Relaxed structures: Nb2Ni7

In Nb2Ni7, every Ni atom was replaced by Ru, Pd or Pt. Each began in the structure of Nb2Ni7, and the atoms and the lattice relaxed within its symmetry.

Nb2Ru7 (started in C2/m), relaxed in PBEsol (VASP) (doubtful: it relaxed to a cell whose proportions differ from the given one's by over 8%):
{"group": "Fmmm", "cell": {"a": 4.688, "b": 8.976, "c": 12.509}, "sites": [["Nb", "8i", 0, 0, 0.3723], ["Ru", "4a", 0, 0, 0], ["Ru", "8e", 0.25, 0.25, 0], ["Ru", "16m", 0, 0.1509, 0.1812]]}

Nb2Pd7 (started in C2/m), unstable to distortion according to a learned potential, relaxed in PBEsol (VASP) (doubtful: it relaxed to a cell whose proportions differ from the given one's by over 8%):
{"group": "Fmmm", "cell": {"a": 4.856, "b": 9.083, "c": 12.527}, "sites": [["Nb", "8i", 0, 0, 0.3726], ["Pd", "4a", 0, 0, 0], ["Pd", "8e", 0.25, 0.25, 0], ["Pd", "16m", 0, 0.146, 0.1826]]}

Nb2Pt7 (started in C2/m), unstable to distortion according to a learned potential, relaxed in PBEsol (VASP) (doubtful: it relaxed to a cell whose proportions differ from the given one's by over 8%):
{"group": "Fmmm", "cell": {"a": 4.939, "b": 9.226, "c": 12.556}, "sites": [["Nb", "8i", 0, 0, 0.3733], ["Pt", "4a", 0, 0, 0], ["Pt", "8e", 0.25, 0.25, 0], ["Pt", "16m", 0, 0.144, 0.1844]]}

Nb2Ru7 (C2/m), held on the lattice of Nb2Ni7, relaxed in r2SCAN (VASP):
{"group": "C2/m", "cell": {"a": 4.534, "b": 8.001, "c": 6.175, "beta": 107.39}, "sites": [["Nb", "4i", 0.1038, 0.5, 0.2529], ["Ru", "2a", 0, 0, 0], ["Ru", "4e", 0.25, 0.25, 0], ["Ru", "8j", 0.1487, 0.1554, 0.358]]}

Nb2Ru7 (C2/m), held on the lattice of Nb2Ni7, relaxed in PBEsol (VASP):
{"group": "C2/m", "cell": {"a": 4.52, "b": 7.959, "c": 6.141, "beta": 107.12}, "sites": [["Nb", "4i", 0.1011, 0.5, 0.2531], ["Ru", "2a", 0, 0, 0], ["Ru", "4e", 0.25, 0.25, 0], ["Ru", "8j", 0.1448, 0.1559, 0.3573]]}
